Relaxed structures: P42/mnm NiF2(110) on P-4m2 CdZnTe2(100) [zincblende (110)]

3 cells of NiF2(110) on 2 of CdZnTe2(100), with [1-10] along [001]; the film is strained by −2.3% and −3.4% in the plane and +1.3% along its normal. The learned potential PET-MAD placed the film on the substrate, for up to three pairs of terminations. DFT then relaxed up to 6 Å on each side of the interface, with the rest of the substrate held and the rest of the film rigid, and the same atoms of each slab alone.

The interface (10 Cd, 72 F, 36 Ni, 20 Te and 10 Zn atoms), relaxed in r2SCAN+rVV10:
148
Lattice="0 6.3806 0 -8.861 0 0 0 0 56" pbc="T T F"
Te -4.432 1.645 7.487
Te -0.002 1.645 7.487
Zn -6.649 2.778 8.275
Zn -2.219 2.778 8.275
Cd -8.86 0.088 9.831
Cd -4.429 0.088 9.831
Te -6.646 4.718 10
Te -2.216 4.718 10
Te -4.431 1.727 12.155
Te 0 1.727 12.155
Zn -6.646 3.19 12.155
Zn -2.215 3.19 12.155
Cd -4.431 0 14.37
Cd 0 0 14.37
Te -6.646 4.653 14.37
Te -2.215 4.653 14.37
Te -4.431 1.727 16.586
Te 0 1.727 16.586
Zn -6.646 3.19 16.586
Zn -2.215 3.19 16.586
Cd -4.431 0 18.801
Cd 0 0 18.801
Te -6.646 4.653 18.801
Te -2.215 4.653 18.801
Te -4.431 1.727 21.016
Te 0 1.727 21.016
Zn -6.646 3.19 21.016
Zn -2.215 3.19 21.016
Cd -4.417 6.377 23.233
Cd -0.007 6.374 23.232
Te -2.213 4.632 23.267
Te -6.642 4.655 23.25
Te -8.85 1.724 25.457
Te -4.435 1.724 25.46
Zn -6.644 3.192 25.483
Zn -2.212 3.168 25.521
Cd -8.809 6.215 27.477
Cd -4.466 6.203 27.471
Te -2.204 4.594 27.735
Te -6.643 4.443 27.815
F -8.1 1.045 29.311
F -5.125 1.04 29.313
F -2.179 1.074 29.338
F -3.684 3.021 30.531
F -0.679 3.023 30.525
Ni -2.182 4.272 30.501
Ni -6.612 1.06 30.637
Ni -3.643 1.088 30.634
Ni -0.718 1.09 30.635
Ni -8.063 4.258 30.644
F -3.69 5.524 30.627
F -0.674 5.525 30.619
F -6.611 2.981 30.723
Ni -5.159 4.256 30.655
F -6.61 5.525 30.812
F -8.097 1.09 31.978
F -5.126 1.087 31.977
F -2.18 1.104 31.987
F -8.103 4.22 32.632
F -5.119 4.214 32.636
F -2.18 4.229 32.578
Ni -8.088 1.055 33.97
Ni -5.132 1.054 33.97
Ni -2.18 1.056 33.974
F -6.61 2.321 33.987
F -3.658 2.323 33.993
F -0.703 2.323 33.992
Ni -6.611 4.241 33.967
Ni -3.642 4.241 33.953
Ni -0.717 4.242 33.952
F -6.611 6.165 33.955
F -3.655 6.162 33.959
F -0.704 6.163 33.956
F -8.087 4.245 35.295
F -5.134 4.245 35.295
F -2.18 4.245 35.295
F -8.087 1.055 35.97
F -5.133 1.055 35.97
F -2.18 1.055 35.97
Ni -6.61 1.056 37.286
Ni -3.656 1.056 37.286
Ni -0.703 1.056 37.286
F -6.61 2.979 37.286
F -3.656 2.979 37.286
F -0.703 2.979 37.286
Ni -8.086 4.247 37.286
Ni -5.133 4.247 37.286
Ni -2.179 4.247 37.286
F -6.61 5.514 37.285
F -3.656 5.514 37.285
F -0.702 5.514 37.285
F -8.087 1.054 38.602
F -5.134 1.054 38.602
F -2.18 1.054 38.602
F -8.087 4.245 39.277
F -5.133 4.245 39.277
F -2.18 4.245 39.277
Ni -8.086 1.056 40.593
Ni -5.133 1.056 40.593
Ni -2.179 1.056 40.593
F -6.61 2.324 40.592
F -3.656 2.324 40.592
F -0.702 2.324 40.592
Ni -6.61 4.247 40.593
Ni -3.656 4.247 40.593
Ni -0.703 4.247 40.593
F -6.61 6.17 40.593
F -3.656 6.17 40.593
F -0.703 6.17 40.593
F -8.087 4.245 41.909
F -5.134 4.245 41.909
F -2.18 4.245 41.909
F -8.087 1.055 42.584
F -5.133 1.055 42.584
F -2.18 1.055 42.584
Ni -6.61 1.053 43.848
Ni -3.657 1.053 43.848
Ni -0.703 1.053 43.848
F -6.611 2.972 43.896
F -3.658 2.972 43.896
F -0.704 2.972 43.896
Ni -8.088 4.242 43.938
Ni -5.135 4.242 43.938
Ni -2.181 4.242 43.938
F -6.611 5.513 43.907
F -3.657 5.513 43.907
F -0.704 5.513 43.907
F -8.087 1.062 45.161
F -5.133 1.062 45.161
F -2.18 1.062 45.161
F -8.089 4.235 45.922
F -5.135 4.235 45.922
F -2.182 4.235 45.922
Ni -8.086 1.056 47.065
Ni -5.133 1.056 47.065
Ni -2.179 1.056 47.065
F -6.608 2.271 47.313
F -3.655 2.271 47.313
F -0.701 2.271 47.313
Ni -6.612 4.245 47.349
Ni -3.659 4.245 47.349
Ni -0.705 4.245 47.349
F -6.61 6.218 47.282
F -3.656 6.218 47.282
F -0.702 6.218 47.282
F -8.091 4.257 48.526
F -5.137 4.257 48.526
F -2.183 4.257 48.526

The strained slab of P42/mnm NiF2(110) alone (72 F and 36 Ni atoms), relaxed in r2SCAN+rVV10:
108
Lattice="0 6.3806 0 -8.861 0 0 0 0 33.6" pbc="T T F"
F -8.088 1.072 7.186
F -5.134 1.072 7.186
F -2.18 1.073 7.186
Ni -6.611 1.053 8.413
Ni -3.657 1.053 8.413
Ni -0.703 1.053 8.413
F -6.611 5.469 8.396
F -3.657 5.469 8.397
F -0.703 5.47 8.396
F -6.611 3.015 8.45
F -3.657 3.015 8.451
F -0.703 3.015 8.451
Ni -8.087 4.245 8.575
Ni -5.134 4.244 8.575
Ni -2.18 4.245 8.575
F -8.088 1.039 9.824
F -5.134 1.037 9.824
F -2.18 1.038 9.824
F -8.087 4.261 10.513
F -5.133 4.26 10.513
F -2.18 4.261 10.514
Ni -8.086 1.057 11.806
Ni -5.133 1.056 11.806
Ni -2.179 1.057 11.806
F -6.609 2.332 11.823
F -3.656 2.332 11.823
F -0.702 2.332 11.823
Ni -6.61 4.249 11.849
Ni -3.656 4.249 11.849
Ni -0.703 4.249 11.849
F -6.609 6.164 11.841
F -3.656 6.164 11.842
F -0.702 6.165 11.842
F -8.087 4.245 13.154
F -5.133 4.245 13.154
F -2.179 4.245 13.154
F -8.087 1.056 13.829
F -5.133 1.056 13.829
F -2.179 1.056 13.829
Ni -6.61 1.057 15.145
Ni -3.656 1.057 15.145
Ni -0.702 1.057 15.145
F -6.61 2.98 15.145
F -3.656 2.98 15.145
F -0.702 2.98 15.145
Ni -8.086 4.248 15.145
Ni -5.132 4.248 15.145
Ni -2.179 4.248 15.145
F -6.609 5.515 15.144
F -3.655 5.515 15.144
F -0.702 5.515 15.144
F -8.087 1.055 16.461
F -5.133 1.055 16.461
F -2.179 1.055 16.461
F -8.087 4.246 17.136
F -5.133 4.246 17.136
F -2.179 4.246 17.136
Ni -8.086 1.057 18.452
Ni -5.132 1.057 18.452
Ni -2.179 1.057 18.452
F -6.609 2.325 18.451
F -3.655 2.325 18.451
F -0.702 2.325 18.451
Ni -6.61 4.247 18.452
Ni -3.656 4.247 18.452
Ni -0.702 4.247 18.452
F -6.61 6.171 18.453
F -3.656 6.171 18.453
F -0.702 6.171 18.453
F -8.087 4.245 19.768
F -5.133 4.245 19.768
F -2.179 4.245 19.768
F -8.087 1.056 20.443
F -5.133 1.056 20.443
F -2.179 1.056 20.443
Ni -6.61 1.054 21.707
Ni -3.656 1.054 21.707
Ni -0.703 1.054 21.707
F -6.611 2.973 21.755
F -3.657 2.973 21.755
F -0.704 2.973 21.755
Ni -8.088 4.243 21.798
Ni -5.134 4.243 21.798
Ni -2.18 4.243 21.798
F -6.611 5.514 21.766
F -3.657 5.514 21.766
F -0.703 5.514 21.766
F -8.087 1.063 23.02
F -5.133 1.063 23.02
F -2.179 1.063 23.02
F -8.088 4.236 23.781
F -5.135 4.236 23.781
F -2.181 4.236 23.781
Ni -8.086 1.057 24.924
Ni -5.132 1.057 24.924
Ni -2.179 1.057 24.924
F -6.609 6.219 25.141
F -3.656 6.219 25.141
F -0.702 6.219 25.141
F -6.608 2.272 25.172
F -3.654 2.272 25.172
F -0.701 2.272 25.172
Ni -6.612 4.246 25.207
Ni -3.658 4.246 25.207
Ni -0.705 4.246 25.207
F -8.09 4.258 26.385
F -5.136 4.258 26.385
F -2.183 4.258 26.385

The interface (10 Cd, 72 F, 36 Ni, 20 Te and 10 Zn atoms), relaxed in r2SCAN+rVV10:
148
Lattice="0 6.3806 0 -8.861 0 0 0 0 56" pbc="T T F"
Te -6.65 4.465 7.573
Te -2.219 4.465 7.573
Cd -4.434 5.92 8.292
Cd -0.004 5.92 8.292
Te -4.434 1.747 9.938
Te -0.003 1.747 9.938
Zn -6.648 3.23 9.879
Zn -2.218 3.23 9.879
Cd -4.431 0 12.143
Cd 0 0 12.143
Te -6.646 4.653 12.143
Te -2.215 4.653 12.143
Te -4.431 1.727 14.358
Te 0 1.727 14.358
Zn -6.646 3.19 14.358
Zn -2.215 3.19 14.358
Cd -4.431 0 16.573
Cd 0 0 16.573
Te -6.646 4.653 16.573
Te -2.215 4.653 16.573
Te -4.431 1.727 18.788
Te 0 1.727 18.788
Zn -6.646 3.19 18.788
Zn -2.215 3.19 18.788
Cd -4.431 0 21.003
Cd 0 0 21.003
Te -6.646 4.653 21.003
Te -2.215 4.653 21.003
Te -8.859 1.724 23.238
Zn -6.619 3.168 23.212
Zn -2.24 3.167 23.212
Te -4.429 1.666 23.285
Te -6.64 4.651 25.423
Te -2.21 4.652 25.421
Cd -8.855 6.358 25.439
Cd -4.425 6.374 25.611
Zn -6.728 3.073 27.513
Zn -2.113 3.079 27.513
Te -8.855 1.499 27.803
Te -4.419 1.746 27.786
F -7.317 4.234 29.158
F -1.502 4.237 29.158
F -4.408 4.409 29.277
Ni -4.408 1.201 30.435
F -5.926 6.326 30.382
F -2.89 6.327 30.38
Ni -8.839 4.338 30.504
F -8.838 6.256 30.545
Ni -7.392 1.179 30.574
Ni -1.422 1.18 30.567
Ni -5.873 4.393 30.55
Ni -2.943 4.394 30.55
F -5.92 2.449 30.663
F -2.896 2.449 30.658
F -8.837 2.446 30.829
F -7.373 4.419 31.866
F -4.408 4.444 31.906
F -1.443 4.42 31.866
F -4.408 1.078 32.501
F -1.466 1.066 32.548
F -7.351 1.062 32.551
F -8.84 3.047 33.84
F -5.885 3.049 33.838
F -2.933 3.05 33.837
Ni -8.84 1.124 33.88
Ni -5.872 1.125 33.865
Ni -2.944 1.125 33.864
Ni -7.363 4.321 33.872
Ni -4.409 4.325 33.887
Ni -1.455 4.322 33.872
F -8.839 5.586 33.922
F -5.889 5.588 33.927
F -2.929 5.588 33.926
F -7.362 1.133 35.205
F -4.409 1.133 35.205
F -1.455 1.133 35.205
F -7.362 4.324 35.88
F -4.408 4.324 35.88
F -1.455 4.324 35.88
Ni -7.361 1.135 37.196
Ni -4.408 1.135 37.196
Ni -1.454 1.135 37.196
F -8.838 2.402 37.195
F -5.885 2.402 37.195
F -2.931 2.402 37.195
Ni -8.839 4.325 37.196
Ni -5.885 4.325 37.196
Ni -2.932 4.325 37.196
F -8.839 6.248 37.196
F -5.885 6.248 37.196
F -2.931 6.248 37.196
F -7.362 4.323 38.512
F -4.409 4.323 38.512
F -1.455 4.323 38.512
F -7.362 1.133 39.187
F -4.408 1.133 39.187
F -1.455 1.133 39.187
Ni -8.839 1.135 40.503
Ni -5.885 1.135 40.503
Ni -2.932 1.135 40.503
F -8.839 3.058 40.503
F -5.885 3.058 40.503
F -2.931 3.058 40.503
Ni -7.361 4.325 40.503
Ni -4.408 4.325 40.503
Ni -1.454 4.325 40.503
F -8.838 5.593 40.502
F -5.885 5.593 40.502
F -2.931 5.593 40.502
F -7.362 1.133 41.819
F -4.409 1.133 41.819
F -1.455 1.133 41.819
F -7.362 4.324 42.494
F -4.408 4.324 42.494
F -1.455 4.324 42.494
Ni -7.363 1.13 43.849
Ni -4.41 1.13 43.849
Ni -1.456 1.13 43.849
F -8.84 2.401 43.817
F -5.886 2.401 43.817
F -2.932 2.401 43.817
Ni -8.839 4.321 43.758
Ni -5.885 4.321 43.758
Ni -2.932 4.321 43.758
F -8.84 6.24 43.806
F -5.886 6.24 43.806
F -2.933 6.24 43.806
F -7.362 4.33 45.071
F -4.409 4.33 45.071
F -1.455 4.33 45.071
F -7.364 1.123 45.832
F -4.41 1.123 45.832
F -1.457 1.123 45.832
Ni -7.361 4.324 46.975
Ni -4.408 4.324 46.975
Ni -1.454 4.324 46.975
F -8.838 3.106 47.192
F -5.885 3.106 47.192
F -2.931 3.106 47.192
F -8.837 5.539 47.223
F -5.883 5.539 47.223
F -2.93 5.539 47.223
Ni -8.841 1.133 47.258
Ni -5.887 1.133 47.258
Ni -2.934 1.133 47.258
F -7.366 1.145 48.436
F -4.412 1.145 48.436
F -1.458 1.145 48.436
